Relaxed structures: K0.5Na0.5TaO3/PbHf0.75Ge0.25O3 on PbHf0.75Ge0.25O3(001)

Each layer is strained to the substrate's lattice, and an alloy is one ordered cell. In a superlattice, the layers' middles were held while the interfaces relaxed.

Bulk K0.5Na0.5TaO3, strained in its (001) plane, started from a⁻a⁻c⁻ tilts (K0.5Na0.5TaO3), relaxed in r2SCAN:
{"group": "P4/mmm", "cell": {"a": 5.718, "c": 3.942}, "sites": [["K", "1d", 0.5, 0.5, 0.5], ["Na", "1b", 0, 0, 0.5], ["O", "2e", 0, 0.5, 0.5], ["O", "4j", 0.2479, 0.2479, 0], ["Ta", "2f", 0, 0.5, 0]]}

A superlattice of the two layers (3 Ge, 10 Hf, 5 K, 6 Na, 72 O, 13 Pb and 11 Ta atoms), relaxed in r2SCAN:
120
Lattice="5.718 0 0 0 5.718 0 0.0033 -0.1363 48.1103" pbc="T T T"
Ta 5.7 0.037 0.025
K 2.857 0.062 1.965
O 2.842 2.829 1.997
O 0.026 5.707 1.972
Na 5.679 3.094 2.083
Ta 2.852 2.997 3.929
O 1.42 4.279 3.946
O 4.294 4.282 3.924
Ta 5.718 0.153 3.964
O 1.409 1.44 3.97
O 4.315 1.443 3.952
K 2.859 0.042 5.923
O 2.868 2.859 5.918
Na 5.707 3.015 5.948
O 5.713 5.671 5.913
Ta 0 0 7.884
O 1.417 1.442 7.884
O 4.301 1.442 7.884
Ta 2.859 2.859 7.884
O 1.417 4.276 7.884
O 4.301 4.276 7.884
O 0 0 9.855
K 2.859 0 9.855
Na 0 2.859 9.855
O 2.858 2.859 9.855
Ta 5.718 0 11.826
O 1.417 1.442 11.826
O 4.301 1.442 11.826
Ta 2.859 2.859 11.826
O 1.417 4.276 11.826
O 4.301 4.276 11.826
K 2.859 0 13.797
O 5.718 0 13.797
O 2.86 2.859 13.797
Na 5.718 2.859 13.797
O 1.396 1.434 15.734
Ta 0.117 0.004 15.76
O 4.283 1.446 15.768
Ta 2.979 2.855 15.773
O 1.398 4.286 15.763
O 4.285 4.264 15.792
O 0.013 0.035 17.732
K 2.924 -0.002 17.719
O 2.732 2.815 17.727
Na 0.229 2.869 17.693
O 4.299 4.242 19.575
Ta 0.12 -0.007 19.693
O 4.265 1.409 19.684
Ta 3 2.862 19.707
O 1.417 4.282 19.712
O 1.393 1.422 19.802
O 5.516 5.569 21.626
O 2.965 2.922 21.656
Na 0.104 2.951 21.7
Pb 2.968 0.019 21.808
O 1.159 1.7 23.534
Hf 0.032 0.022 23.692
O 3.972 1.102 23.75
O 1.743 4.587 23.69
Hf 2.842 2.86 23.765
O 4.563 4.003 23.87
O 0.135 -0.011 25.75
Pb 2.864 0.077 25.836
Pb 5.606 2.988 25.817
O 2.799 2.696 25.872
O 4.249 4.191 27.609
Hf 0.038 0.027 27.781
O 4.262 1.47 27.779
Ge 2.863 2.841 27.794
O 1.496 4.177 27.826
O 1.543 1.434 27.944
Pb 5.662 2.908 29.722
O 3.043 2.953 29.722
O 5.547 5.491 29.802
Pb 2.893 5.63 29.766
O 1.137 1.677 31.671
Hf 5.719 -0.052 31.846
Hf 2.86 2.807 31.846
O 1.741 4.54 31.815
O 3.979 1.073 31.878
O 4.583 3.936 32.021
Pb 2.837 0.01 33.934
O 0.178 0.075 33.888
O 2.702 2.651 33.976
Pb 0.027 2.779 33.971
O 4.207 4.175 35.734
Hf 5.72 -0.073 35.912
O 4.259 1.45 35.883
Ge 2.861 2.786 35.912
O 1.463 4.121 35.941
O 1.515 1.396 36.091
O 3.019 2.92 37.848
Pb 5.694 2.793 37.853
O 5.543 5.496 37.936
Pb 2.884 5.561 37.891
O 1.159 1.61 39.83
O 1.745 4.492 39.919
Hf 5.716 -0.087 39.978
O 3.988 1.029 40.008
Hf 2.855 2.768 39.971
O 4.6 3.874 40.123
O 0.179 5.583 42.028
Pb 2.782 0.004 42.073
O 2.799 2.632 42.107
Pb 5.635 2.854 42.11
O 4.251 1.34 43.998
Ge 2.841 2.755 44.032
O 4.279 4.053 43.95
Hf 5.699 -0.093 44.056
O 1.554 1.295 44.142
O 1.496 4.065 44.073
O 2.999 2.676 45.935
Pb 2.744 0.081 45.984
Pb 5.573 2.898 46.046
O 0.005 5.479 46.097
O 1.509 1.153 47.929
O 4.409 1.328 48.038
O 1.322 4.098 48.049
Hf 2.835 2.772 48.07
O 4.307 4.212 48.051
